Relaxed structures from a DFT study of interstitial H in amorphous Ga2O3

They can include metastable forms and reference structures, such as a clean host or a free molecule. Learned potentials proposed many of the starting structures, and made any amorphous part.

A periodic cell (Ga72HO108, charge +1), relaxed in r2SCAN:
181
Lattice="12.9577 0 0 0 12.9577 0 0 0 12.9577" pbc="T T T"
O 3.485 0.398 0.029
Ga 9.112 2.027 0.063
O 11.714 12.322 0.209
O 1.608 5.277 0.339
O 8.024 7.081 0.32
O 10.378 8.943 0.362
Ga 8.071 11.863 0.375
O 10.586 3.055 0.601
O 4.945 10.869 0.627
Ga 3.939 2.035 0.682
O 2.318 2.879 0.705
O 0.127 7.712 0.722
O 2.926 8.137 0.675
Ga 0.54 12.011 0.66
O 8.061 3.349 0.843
Ga 6.277 3.692 0.809
O 9.195 0.46 0.876
Ga 9.535 4.624 0.938
O 5.795 8.213 0.953
O 11.574 5.348 1.059
Ga 1.413 8.76 1.48
O 1.038 10.47 1.576
O 6.082 5.297 1.717
O 9.198 11.108 1.765
O 6.89 12.348 1.843
O 5.316 2.377 1.948
Ga 1.733 4.283 1.937
Ga 4.324 8.264 1.949
Ga 10.647 12.529 1.896
Ga 11.558 3.046 2.126
Ga 12.399 6.612 2.087
Ga 8.171 6.946 2.144
Ga 10.32 9.608 2.166
O 0.859 12.782 2.294
Ga 5.478 11.224 2.385
O 11.587 1.197 2.468
O 9.309 5.515 2.474
O 0.391 3.129 2.567
O 11.589 10.947 2.583
O 8.988 8.477 2.827
O 0.936 5.854 2.932
O 3.28 4.187 3.026
O 3.91 6.825 3.022
O 11.719 8.063 3
O 4.583 12.73 3.041
Ga 4.878 5.261 3.057
O 4.46 9.742 3.058
Ga 0.52 1.353 3.226
Ga 8.155 12.241 3.227
Ga 5.781 1.203 3.251
O 1.861 8.54 3.342
Ga 0.39 11.159 3.277
O 10.643 3.267 3.732
O 9.833 12.792 3.688
O 7.304 6.817 3.793
Ga 2.217 6.773 3.869
O 7.432 0.968 3.971
O 2.25 1.455 4.042
H 7.396 5.847 3.997
O 7.037 10.981 4.016
O 2.156 11.377 4.128
Ga 2.99 9.764 4.188
Ga 10.779 1.318 4.305
Ga 3.224 12.859 4.278
Ga 3.289 2.951 4.418
O 7.84 4.214 4.388
Ga 9.586 4.639 4.41
Ga 8.864 7.864 4.615
O 4.821 1.94 4.741
Ga 11.811 8.673 4.706
O 12.568 0.777 4.785
O 5.196 4.941 4.841
O 12.925 10.15 4.828
O 9.976 6.406 5.024
O 10.099 9.315 5.094
O 2.577 6.708 5.629
Ga 8.039 1.413 5.667
Ga 6.67 4.203 5.742
Ga 7.448 10.456 5.671
O 4.227 12.597 5.847
O 9.825 1.624 5.893
O 2.78 3.872 5.876
O 7.696 8.565 5.856
O 3.598 9.551 5.889
Ga 3.94 5.499 6.145
O 11.888 7.856 6.348
Ga 5.408 1.121 6.399
O 12.65 2.938 6.376
Ga 0.329 1.117 6.491
O 6.779 2.505 6.456
O 10.143 4.361 6.493
O 7.007 0.006 6.567
Ga 11 6.11 6.639
Ga 0.453 10.549 6.583
Ga 4.452 10.981 6.681
O 4.798 7.157 6.817
O 8.805 11.093 6.762
O 1.162 12.204 6.804
Ga 6.255 8.224 6.937
Ga 10.212 9.851 6.859
O 6.049 10.156 6.87
O 12.783 5.684 7.097
Ga 3.136 8.134 7.145
O 1.347 9.015 7.09
Ga 10.928 2.64 7.241
O 7.252 5.164 7.205
O 1.996 1.563 7.319
O 11.688 10.865 7.355
Ga 3.216 3.037 7.544
O 4.651 4.353 7.466
Ga 0.423 7.414 7.503
O 11.869 0.9 7.705
Ga 0.383 4.053 7.686
O 4.481 1.575 7.95
Ga 7.956 12.259 8.013
Ga 2.416 12.859 8.038
Ga 8.947 4.736 8.055
O 2.168 6.929 8.273
O 3.753 11.559 8.273
O 9.448 2.883 8.449
O 10.179 6.187 8.378
O 9.829 8.905 8.367
Ga 11.292 12.331 8.446
O 2.036 4.156 8.503
Ga 6.063 4.706 8.673
O 6.904 8.014 8.672
O 4.181 8.789 8.808
O 9.534 12.946 8.838
O 12.113 3.366 8.909
O 12.544 7.913 9.118
Ga 8.255 9.13 9.307
O 7.604 10.871 9.34
O 7.046 0.539 9.403
Ga 2.729 5.654 9.524
Ga 5.412 1.498 9.608
O 7.816 4.918 9.554
Ga 10.702 7.558 9.557
O 4.796 5.9 9.665
Ga 5.371 7.673 9.703
Ga 3.667 10.333 9.668
O 1.652 12.688 9.684
Ga 9.422 1.66 9.781
O 1.863 9.946 9.842
O 5.586 3.322 9.9
O 11.895 11.748 10.131
Ga 0.974 8.353 10.272
Ga 12.52 2.536 10.464
O 4.238 0.501 10.619
Ga 0.692 11.221 10.555
O 9.188 8.305 10.69
Ga 7.569 12.173 10.655
O 11.052 1.385 10.807
O 2.952 4.411 10.945
O 2.05 6.989 10.9
O 4.73 10.653 11.112
Ga 2.4 0.572 11.234
O 1.253 2.05 11.169
Ga 8.171 4.32 11.206
O 8.56 2.434 11.262
Ga 4.817 4.444 11.324
O 11.509 6.98 11.325
O 5.982 8.035 11.38
O 0.043 9.489 11.486
Ga 10.944 12.572 11.525
O 12.745 4.05 11.585
O 9.177 12.093 11.581
O 6.651 4.957 12.046
O 1.387 12.088 12.046
Ga 1.638 3.717 12.08
O 9.669 5.027 12.057
Ga 11.545 5.305 12.113
O 6.644 12.609 12.148
Ga 4.804 12.259 12.201
Ga 11.893 8.425 12.438
O 5.027 3.037 12.542
O 4.417 5.957 12.527
Ga 8.738 8.608 12.452
Ga 5.753 9.582 12.478
Ga 2.71 6.57 12.586
O 7.591 10.061 12.556
Ga 6.141 6.667 12.819

A periodic cell (Ga72HO108, charge +1), relaxed in HSE06:
181
Lattice="12.9577 0 0 0 12.9577 0 0 0 12.9577" pbc="T T T"
O 3.486 0.392 -0.001
Ga 9.1 2.015 0.049
O 11.703 12.322 0.212
O 1.642 5.274 0.344
O 8.01 7.116 0.322
O 10.375 8.951 0.363
Ga 8.064 11.862 0.365
O 10.54 3.054 0.622
O 4.936 10.871 0.597
Ga 3.93 2.023 0.662
O 2.321 2.875 0.701
O 0.111 7.691 0.748
O 2.91 8.124 0.689
Ga 0.522 11.996 0.669
O 8.013 3.305 0.837
Ga 6.24 3.685 0.808
O 9.187 0.453 0.855
O 5.769 8.218 0.926
Ga 9.442 4.569 0.963
O 11.659 5.243 1.141
Ga 1.399 8.744 1.493
O 1.01 10.452 1.581
O 6.063 5.277 1.716
O 9.193 11.127 1.759
O 6.883 12.33 1.833
O 5.305 2.342 1.921
Ga 1.76 4.283 1.939
Ga 4.319 8.26 1.944
Ga 10.649 12.566 1.89
Ga 11.59 3.141 2.105
Ga 12.424 6.579 2.126
Ga 8.217 6.98 2.135
Ga 10.313 9.645 2.153
Ga 5.457 11.228 2.348
O 0.828 12.769 2.301
O 11.591 1.254 2.444
O 9.329 5.542 2.441
O 0.419 3.137 2.566
O 11.576 10.962 2.591
O 9.029 8.494 2.839
O 0.981 5.847 2.946
O 3.305 4.175 3.023
O 3.93 6.832 3.034
O 11.755 8.024 3.034
O 4.465 9.746 3.041
O 4.577 12.718 3.034
Ga 4.886 5.264 3.069
Ga 5.773 1.188 3.234
Ga 0.511 1.361 3.208
Ga 8.159 12.24 3.209
O 1.882 8.539 3.344
Ga 0.381 11.15 3.281
O 10.669 3.313 3.721
O 9.829 12.842 3.653
O 7.34 6.833 3.771
Ga 2.241 6.78 3.88
O 7.422 0.962 3.95
O 2.249 1.446 4.023
H 7.439 5.866 3.975
O 7.07 10.987 4.021
O 2.159 11.375 4.117
Ga 3.002 9.772 4.177
Ga 10.785 1.366 4.267
Ga 3.223 12.857 4.272
Ga 3.287 2.936 4.405
O 7.868 4.271 4.382
Ga 9.618 4.646 4.461
Ga 8.87 7.874 4.624
O 4.813 1.92 4.719
Ga 11.813 8.659 4.721
O 12.562 0.822 4.775
O 5.216 4.952 4.848
O 12.923 10.143 4.832
O 9.987 6.421 5.04
O 10.11 9.305 5.122
Ga 8.04 1.401 5.639
O 2.595 6.7 5.636
Ga 6.695 4.213 5.727
Ga 7.452 10.464 5.673
O 4.233 12.592 5.835
O 9.818 1.657 5.854
O 2.808 3.858 5.866
O 7.688 8.574 5.851
O 3.584 9.553 5.884
Ga 3.956 5.494 6.149
Ga 5.412 1.124 6.378
O 6.781 2.506 6.399
O 12.643 2.947 6.405
O 11.906 7.846 6.361
Ga 0.318 1.126 6.486
O 10.146 4.374 6.492
O 7.019 0.021 6.565
Ga 0.44 10.539 6.587
Ga 11.006 6.122 6.66
Ga 4.437 10.982 6.676
O 4.804 7.169 6.813
O 8.801 11.095 6.775
O 1.134 12.199 6.802
Ga 6.249 8.246 6.934
Ga 10.205 9.855 6.876
O 6.038 10.169 6.854
O 12.776 5.684 7.137
Ga 3.134 8.125 7.137
O 1.341 9.016 7.111
Ga 10.92 2.632 7.22
O 7.257 5.132 7.219
O 1.99 1.549 7.319
O 11.681 10.863 7.369
Ga 3.211 3.034 7.534
O 4.638 4.366 7.482
Ga 0.423 7.412 7.532
O 11.848 0.894 7.683
Ga 0.369 4.052 7.723
O 4.495 1.596 7.924
Ga 7.954 12.27 8.016
Ga 2.376 12.842 8.04
Ga 8.95 4.734 8.065
O 2.171 6.925 8.273
O 3.716 11.548 8.259
O 9.467 2.888 8.442
O 10.175 6.182 8.39
O 9.832 8.89 8.369
O 2.038 4.153 8.496
Ga 11.289 12.334 8.45
Ga 6.06 4.697 8.675
O 6.901 8.033 8.666
O 9.532 0.003 8.846
O 4.175 8.786 8.804
O 12.123 3.348 8.942
O 12.54 7.89 9.153
Ga 8.262 9.129 9.302
O 7.625 10.872 9.338
O 7.02 0.519 9.391
Ga 2.735 5.652 9.516
Ga 5.401 1.496 9.59
O 7.82 4.908 9.56
Ga 10.7 7.541 9.578
O 4.802 5.903 9.663
Ga 5.372 7.675 9.693
Ga 3.653 10.326 9.658
O 1.64 12.675 9.694
Ga 9.464 1.676 9.78
O 5.585 3.318 9.899
O 1.856 9.94 9.876
O 11.891 11.749 10.134
Ga 0.968 8.349 10.299
Ga 12.529 2.534 10.495
O 4.226 0.503 10.599
Ga 0.682 11.215 10.571
Ga 7.571 12.177 10.645
O 9.197 8.31 10.689
O 11.064 1.376 10.819
O 2.948 4.421 10.942
O 2.055 6.992 10.902
O 4.724 10.651 11.092
Ga 2.392 0.567 11.233
O 1.266 2.054 11.169
O 8.581 2.443 11.249
Ga 8.171 4.325 11.212
Ga 4.814 4.449 11.316
O 11.493 6.939 11.373
O 5.986 8.04 11.365
O 0.024 9.471 11.501
Ga 10.937 12.562 11.528
O 12.736 4.029 11.634
O 9.172 12.095 11.573
Ga 1.645 3.721 12.087
O 6.653 4.957 12.05
O 9.65 5.025 12.108
O 1.361 12.095 12.054
O 6.639 12.602 12.132
Ga 11.53 5.269 12.19
Ga 4.802 12.256 12.169
Ga 8.74 8.621 12.444
O 5.005 3.047 12.534
O 4.427 5.967 12.505
Ga 11.887 8.397 12.457
Ga 5.751 9.584 12.46
O 7.588 10.064 12.55
Ga 2.721 6.571 12.579
Ga 6.143 6.677 12.804

A periodic cell (Ga72HO108, charge +1), relaxed in r2SCAN:
181
Lattice="12.9577 0 0 0 12.9577 0 0 0 12.9577" pbc="T T T"
Ga 9.051 2.064 0.137
O 1.536 5.304 0.329
O 8.017 7.225 0.278
O 10.419 8.964 0.317
O 11.664 12.41 0.251
Ga 8.026 11.911 0.369
O 4.832 10.957 0.483
O 2.896 8.141 0.643
Ga 3.9 2.134 0.659
O 2.259 2.923 0.743
O 10.549 3.041 0.707
O 0.12 7.761 0.689
Ga 0.495 12.017 0.685
O 8.015 3.417 0.897
Ga 6.23 3.856 0.855
O 5.782 8.342 0.919
Ga 9.561 4.688 0.966
O 11.425 5.509 0.982
O 9.037 0.528 1.068
Ga 1.409 8.757 1.516
O 1 10.476 1.605
O 9.256 11.008 1.637
O 6.202 5.521 1.666
Ga 4.287 8.317 1.896
O 6.92 12.078 1.94
Ga 10.566 12.506 1.893
O 5.212 2.533 1.971
Ga 1.577 4.28 1.963
Ga 12.367 6.66 2.028
Ga 8.041 7.164 2.11
Ga 10.472 9.523 2.137
Ga 5.267 11.294 2.232
Ga 11.377 2.939 2.325
O 0.802 12.833 2.291
O 9.118 5.679 2.416
O 0.249 3.045 2.557
O 11.58 10.996 2.619
O 11.388 1.111 2.743
O 8.988 8.607 2.845
H 8.069 1.143 2.863
O 0.816 5.875 2.896
O 11.688 8.125 2.956
O 4.342 9.843 2.955
O 4.556 12.846 2.967
O 4.122 6.921 3.064
Ga 5.692 1.342 3.235
O 2.93 4.451 3.217
Ga 8.223 11.495 3.178
Ga 0.521 1.359 3.297
O 1.918 8.392 3.305
Ga 0.389 11.209 3.314
Ga 5.693 5.988 3.378
O 7.513 1.325 3.647
O 10.473 3.587 3.705
Ga 2.388 6.47 3.745
O 7.135 7.087 3.729
O 9.627 12.52 3.745
O 2.263 1.508 4.048
Ga 9.405 4.959 4.148
O 2.164 11.378 4.088
Ga 2.921 9.698 4.163
O 6.986 10.754 4.205
Ga 3.203 12.878 4.256
Ga 3.304 3.065 4.359
Ga 10.854 0.664 4.534
O 7.907 3.992 4.614
Ga 8.772 8.015 4.642
Ga 11.833 8.66 4.703
O 12.696 0.46 4.827
O 4.844 1.999 4.755
O 5.255 4.937 4.808
O 0.024 10.112 4.83
Ga 8.37 2.271 5.121
O 9.812 6.492 5.082
O 10.157 9.36 5.095
O 2.636 6.659 5.546
O 9.933 1.619 5.782
O 3.584 9.542 5.845
O 4.232 12.582 5.767
O 2.863 3.843 5.932
Ga 6.515 4.118 5.928
Ga 7.35 10.668 5.949
O 7.803 8.658 6.036
Ga 3.969 5.48 6.125
O 6.946 2.31 6.322
O 12.791 2.831 6.292
O 11.95 7.727 6.259
Ga 5.556 0.995 6.354
Ga 0.419 1.025 6.532
O 10.235 4.33 6.574
Ga 11.027 6.049 6.613
Ga 0.482 10.498 6.606
Ga 4.458 10.979 6.632
O 6.756 12.558 6.679
O 4.841 7.115 6.794
O 8.893 11.192 6.832
Ga 6.308 8.171 6.945
Ga 10.197 9.877 6.855
O 1.207 12.143 6.867
O 5.951 10.03 6.987
O 12.837 5.598 7.085
Ga 3.168 8.098 7.081
O 1.372 8.959 7.081
Ga 11.039 2.658 7.224
O 7.348 5.111 7.233
O 4.894 4.269 7.328
O 2.084 1.508 7.353
O 11.718 10.845 7.361
Ga 3.36 2.961 7.522
Ga 0.468 7.331 7.451
O 11.86 0.843 7.619
Ga 0.55 3.981 7.58
O 4.633 1.568 7.889
Ga 7.991 12.373 8.041
Ga 9.04 4.708 8.082
Ga 2.455 12.817 8.091
O 2.217 6.847 8.191
O 3.783 11.546 8.243
O 10.228 6.196 8.373
O 9.851 8.918 8.356
O 9.539 2.859 8.47
O 2.185 4.098 8.474
Ga 11.297 12.312 8.453
Ga 6.15 4.724 8.714
O 6.927 7.979 8.704
O 12.259 3.293 8.806
O 4.14 8.722 8.804
O 9.575 0.005 8.903
O 12.586 7.909 9.048
Ga 8.263 9.148 9.287
O 7.124 0.606 9.444
O 7.66 10.908 9.356
Ga 2.735 5.643 9.51
Ga 10.735 7.587 9.505
Ga 5.464 1.521 9.587
O 7.881 4.886 9.577
O 4.817 5.874 9.627
Ga 3.702 10.305 9.613
Ga 5.37 7.664 9.692
O 1.658 12.704 9.722
Ga 9.427 1.679 9.823
O 1.891 9.975 9.828
O 5.582 3.343 9.903
O 11.907 11.775 10.15
Ga 0.995 8.372 10.209
Ga 12.54 2.566 10.432
O 4.235 0.543 10.559
Ga 0.709 11.226 10.574
O 9.22 8.368 10.673
Ga 7.592 12.18 10.68
O 11.084 1.432 10.815
O 2.051 7.001 10.855
O 2.934 4.451 10.972
O 4.811 10.715 10.995
O 1.251 2.095 11.183
Ga 8.156 4.318 11.25
Ga 2.376 0.617 11.254
O 8.56 2.436 11.32
Ga 4.814 4.499 11.316
O 11.516 7.002 11.251
O 5.949 8.071 11.362
O 0.047 9.503 11.421
O 12.709 4.089 11.54
Ga 10.97 12.632 11.521
O 9.18 12.245 11.662
O 6.643 5.02 12.034
Ga 1.597 3.764 12.094
O 9.653 5.017 12.068
Ga 11.507 5.345 12.061
O 1.342 12.125 12.077
Ga 4.793 12.343 12.082
O 6.638 12.694 12.155
Ga 11.91 8.428 12.371
Ga 8.755 8.709 12.408
Ga 5.734 9.648 12.401
O 4.411 6.014 12.503
O 7.576 10.156 12.467
O 5.024 3.13 12.565
Ga 2.681 6.567 12.563
Ga 6.136 6.739 12.826
O 3.484 0.492 12.93

A periodic cell (Ga72HO108, charge +1), relaxed in HSE06:
181
Lattice="12.9577 0 0 0 12.9577 0 0 0 12.9577" pbc="T T T"
Ga 9.053 2.066 0.144
O 1.556 5.303 0.329
O 8.012 7.238 0.285
O 10.417 8.961 0.318
O 11.658 12.405 0.255
Ga 8.027 11.907 0.365
O 4.837 10.956 0.471
Ga 3.909 2.132 0.643
O 2.892 8.133 0.642
O 2.277 2.93 0.73
O 10.54 3.044 0.729
O 0.113 7.764 0.7
Ga 0.482 12.011 0.692
Ga 6.229 3.856 0.849
O 8.013 3.42 0.879
O 5.768 8.338 0.901
Ga 9.562 4.688 0.969
O 11.422 5.52 0.983
O 9.037 0.525 1.062
Ga 1.412 8.752 1.513
O 0.993 10.467 1.602
O 9.257 11.01 1.638
O 6.187 5.514 1.658
O 5.225 2.51 1.947
Ga 4.284 8.31 1.888
O 6.922 12.067 1.933
Ga 10.563 12.507 1.895
Ga 1.593 4.274 1.957
Ga 12.372 6.655 2.036
Ga 8.056 7.173 2.111
Ga 10.474 9.52 2.136
Ga 5.268 11.29 2.216
Ga 11.399 2.949 2.327
O 0.779 12.817 2.302
O 9.101 5.67 2.412
O 0.272 3.025 2.534
O 11.578 10.989 2.615
O 11.38 1.122 2.742
H 8.063 1.135 2.864
O 0.83 5.87 2.887
O 9.002 8.603 2.857
O 4.349 9.837 2.943
O 11.689 8.117 2.964
O 4.561 12.832 2.967
O 4.122 6.916 3.054
Ga 5.686 1.333 3.224
O 2.933 4.436 3.219
Ga 8.227 11.502 3.17
Ga 0.527 1.351 3.298
O 1.93 8.391 3.296
Ga 0.388 11.188 3.308
Ga 5.697 5.994 3.368
O 7.506 1.324 3.639
O 10.563 3.67 3.703
Ga 2.394 6.463 3.742
O 7.132 7.096 3.711
O 9.634 12.52 3.741
O 2.269 1.493 4.038
Ga 9.417 4.964 4.145
O 2.167 11.368 4.08
Ga 2.933 9.695 4.152
O 7.001 10.772 4.206
Ga 3.208 12.867 4.25
Ga 3.3 3.05 4.356
Ga 10.855 0.674 4.526
O 7.936 3.981 4.622
O 4.837 1.981 4.738
Ga 8.766 8.015 4.653
Ga 11.827 8.655 4.707
O 12.691 0.496 4.833
O 5.282 4.951 4.808
O 0.013 10.113 4.833
Ga 8.351 2.254 5.126
O 9.794 6.491 5.094
O 10.159 9.345 5.12
O 2.65 6.645 5.539
O 9.933 1.639 5.756
O 3.57 9.539 5.842
O 4.229 12.575 5.764
O 2.887 3.834 5.925
Ga 6.532 4.126 5.924
Ga 7.339 10.687 5.948
O 7.779 8.673 6.023
Ga 3.987 5.477 6.117
O 11.971 7.695 6.237
O 6.928 2.313 6.306
O 12.791 2.841 6.325
Ga 5.546 0.993 6.351
Ga 0.409 1.035 6.543
O 10.243 4.335 6.595
Ga 11.028 6.047 6.623
Ga 0.467 10.496 6.609
Ga 4.431 10.975 6.633
O 6.764 12.574 6.676
O 4.84 7.128 6.786
O 8.879 11.196 6.841
Ga 6.294 8.197 6.947
Ga 10.182 9.89 6.865
O 1.183 12.142 6.875
O 5.938 10.051 6.976
O 12.828 5.599 7.133
Ga 3.162 8.089 7.073
O 1.362 8.961 7.086
Ga 11.041 2.665 7.227
O 7.355 5.091 7.246
O 4.898 4.278 7.326
O 2.079 1.5 7.359
O 11.705 10.849 7.368
Ga 3.357 2.962 7.516
Ga 0.463 7.333 7.463
O 11.843 0.842 7.613
Ga 0.54 3.986 7.616
O 4.632 1.58 7.88
Ga 7.981 12.377 8.05
Ga 9.045 4.707 8.092
Ga 2.425 12.808 8.098
O 2.216 6.851 8.188
O 3.751 11.537 8.239
O 10.221 6.204 8.377
O 9.845 8.919 8.357
O 9.552 2.858 8.475
O 2.193 4.104 8.467
Ga 11.291 12.317 8.459
Ga 6.15 4.714 8.714
O 6.919 8.002 8.699
O 12.265 3.279 8.833
O 4.139 8.721 8.804
O 9.568 0.012 8.915
O 12.581 7.915 9.056
Ga 8.263 9.153 9.289
O 7.103 0.595 9.44
O 7.668 10.912 9.363
Ga 2.744 5.649 9.502
Ga 10.731 7.59 9.506
Ga 5.453 1.52 9.579
O 7.882 4.865 9.581
O 4.822 5.878 9.619
Ga 3.694 10.299 9.612
Ga 5.372 7.666 9.689
O 1.653 12.698 9.736
Ga 9.458 1.688 9.831
O 5.572 3.34 9.899
O 1.888 9.973 9.854
Ga 0.988 8.375 10.217
O 11.906 11.778 10.153
Ga 12.546 2.565 10.458
O 4.23 0.543 10.554
Ga 0.705 11.224 10.589
O 9.223 8.377 10.672
Ga 7.6 12.192 10.677
O 11.097 1.424 10.827
O 2.047 7.005 10.851
O 2.934 4.464 10.966
O 4.799 10.709 10.993
O 1.261 2.1 11.187
Ga 2.374 0.616 11.259
O 8.582 2.435 11.321
Ga 8.16 4.315 11.257
Ga 4.815 4.504 11.31
O 11.512 7 11.255
O 5.954 8.073 11.355
O 0.035 9.499 11.425
Ga 10.968 12.625 11.525
O 12.709 4.086 11.561
O 9.181 12.242 11.662
O 6.645 5.023 12.028
Ga 1.607 3.771 12.092
O 9.657 5.01 12.074
Ga 11.507 5.346 12.068
O 1.326 12.135 12.086
Ga 4.795 12.336 12.069
O 6.638 12.681 12.149
Ga 11.907 8.42 12.377
Ga 8.755 8.71 12.406
Ga 5.739 9.647 12.393
O 4.416 6.022 12.481
O 7.578 10.151 12.471
O 5.024 3.143 12.562
Ga 2.687 6.566 12.551
Ga 6.138 6.739 12.819
O 3.495 0.493 12.915

A periodic cell (Ga72HO108, charge +1), relaxed in r2SCAN:
181
Lattice="12.9577 0 0 0 12.9577 0 0 0 12.9577" pbc="T T T"
O 3.492 0.419 0.018
Ga 9.112 2.092 0.141
O 8.043 7.182 0.182
O 11.696 12.415 0.227
O 1.552 5.28 0.331
O 10.402 9.017 0.315
Ga 8.06 11.915 0.362
O 4.949 10.868 0.597
Ga 3.931 2.059 0.686
O 2.32 2.909 0.733
O 10.579 3.102 0.748
O 0.136 7.735 0.723
O 2.937 8.13 0.653
Ga 0.508 11.984 0.671
O 8.04 3.429 0.855
Ga 6.231 3.758 0.859
Ga 9.602 4.748 0.932
O 11.313 5.673 0.924
O 9.166 0.511 0.953
O 5.89 8.217 0.998
Ga 1.432 8.732 1.528
O 1.071 10.464 1.595
O 6.162 5.404 1.682
O 9.195 11.111 1.719
O 6.877 12.317 1.833
Ga 4.328 8.296 1.904
Ga 10.599 12.504 1.89
O 5.271 2.43 1.977
Ga 1.632 4.258 1.962
Ga 7.812 7.326 2.005
Ga 12.338 6.641 2.084
Ga 10.351 9.601 2.148
O 0.747 12.811 2.291
Ga 11.425 2.996 2.361
O 8.82 5.64 2.35
Ga 5.444 11.221 2.383
O 0.311 3.007 2.506
O 11.613 10.964 2.529
H 8.095 5.052 2.615
O 11.333 1.19 2.78
O 8.954 8.541 2.79
O 0.828 5.846 2.884
O 4.078 6.884 3.043
O 11.645 8.113 2.961
O 4.397 9.772 3.009
O 4.569 12.756 3.003
Ga 5.782 1.205 3.219
O 2.973 4.422 3.221
Ga 8.113 12.139 3.241
Ga 0.569 1.355 3.285
O 1.898 8.381 3.331
Ga 0.399 11.169 3.284
Ga 5.627 5.943 3.355
O 10.867 4.24 3.492
O 7.028 7.106 3.667
Ga 2.364 6.463 3.76
O 7.484 0.961 3.862
O 9.802 12.389 3.874
O 2.306 1.484 4.019
O 6.912 10.975 4.029
O 2.158 11.342 4.091
Ga 2.94 9.675 4.166
Ga 3.209 12.836 4.244
Ga 3.369 3.026 4.345
Ga 10.904 0.671 4.566
O 8.028 3.83 4.601
Ga 8.743 7.954 4.575
O 4.897 1.973 4.73
Ga 9.656 4.702 4.704
Ga 11.812 8.674 4.679
O 12.742 0.512 4.829
O 5.308 4.91 4.822
O 12.933 10.143 4.821
O 10.117 9.316 5.049
Ga 8.227 2.018 5.165
O 9.746 6.49 5.182
O 2.646 6.634 5.559
O 9.97 1.768 5.689
Ga 7.29 10.681 5.776
O 4.145 12.596 5.824
O 2.903 3.816 5.912
Ga 6.582 4.092 5.908
O 7.7 8.704 5.867
O 3.593 9.536 5.857
Ga 3.996 5.463 6.12
Ga 5.503 1.01 6.345
O 12.783 2.868 6.308
O 11.966 7.786 6.267
O 6.92 2.322 6.441
Ga 0.433 1.048 6.537
O 10.278 4.384 6.522
Ga 0.458 10.519 6.59
O 6.729 12.59 6.618
Ga 11.034 6.177 6.682
Ga 4.428 10.989 6.66
O 8.813 11.18 6.74
O 4.842 7.117 6.797
Ga 10.151 9.907 6.78
Ga 6.285 8.216 6.9
O 5.958 10.078 6.933
O 1.19 12.154 6.887
O 12.819 5.649 7.141
Ga 3.173 8.103 7.087
O 1.374 8.992 7.064
Ga 11.065 2.641 7.238
O 7.383 5.112 7.207
O 4.902 4.271 7.337
O 11.672 10.866 7.316
O 2.059 1.53 7.381
Ga 3.352 2.97 7.527
Ga 0.481 7.383 7.472
O 11.836 0.842 7.577
Ga 0.538 4.02 7.597
O 4.587 1.554 7.907
Ga 7.939 12.343 7.987
Ga 9.028 4.731 8.109
Ga 2.462 12.828 8.09
O 2.213 6.896 8.223
O 9.825 8.905 8.268
O 3.784 11.55 8.283
O 9.562 2.897 8.441
O 2.187 4.144 8.45
O 10.225 6.195 8.41
Ga 11.279 12.314 8.435
Ga 6.136 4.716 8.707
O 6.922 7.997 8.659
O 9.544 0.019 8.825
O 12.262 3.293 8.818
O 4.158 8.756 8.798
O 12.572 7.957 9.056
Ga 8.262 9.166 9.224
O 7.634 10.909 9.316
O 7.109 0.603 9.411
Ga 2.749 5.662 9.516
Ga 10.729 7.636 9.515
Ga 5.441 1.5 9.597
O 7.855 4.879 9.575
O 4.816 5.889 9.617
Ga 5.375 7.674 9.667
Ga 3.686 10.308 9.653
O 1.656 12.709 9.719
Ga 9.42 1.675 9.784
O 1.875 9.964 9.833
O 5.569 3.329 9.898
O 11.901 11.774 10.125
Ga 0.976 8.374 10.251
Ga 12.542 2.564 10.45
O 4.241 0.528 10.606
O 9.231 8.398 10.614
Ga 0.703 11.232 10.563
Ga 7.597 12.187 10.643
O 11.079 1.42 10.777
O 2.042 6.996 10.876
O 2.936 4.431 10.953
O 4.757 10.68 11.078
O 1.251 2.079 11.201
Ga 8.152 4.285 11.244
Ga 2.396 0.594 11.26
O 8.581 2.42 11.301
Ga 4.803 4.443 11.324
O 11.517 7.049 11.256
O 5.918 8.063 11.366
O 0.045 9.512 11.46
Ga 10.965 12.624 11.516
O 12.713 4.094 11.553
O 9.191 12.177 11.598
O 6.629 4.979 12.008
O 9.669 4.991 12.007
Ga 11.511 5.375 12.021
Ga 1.618 3.744 12.099
O 1.361 12.107 12.067
O 6.647 12.647 12.122
Ga 4.811 12.281 12.173
Ga 11.919 8.439 12.437
Ga 8.788 8.695 12.364
Ga 5.779 9.621 12.435
O 4.411 5.98 12.496
O 7.603 10.119 12.49
O 5.029 3.066 12.563
Ga 2.688 6.556 12.577
Ga 6.144 6.684 12.747
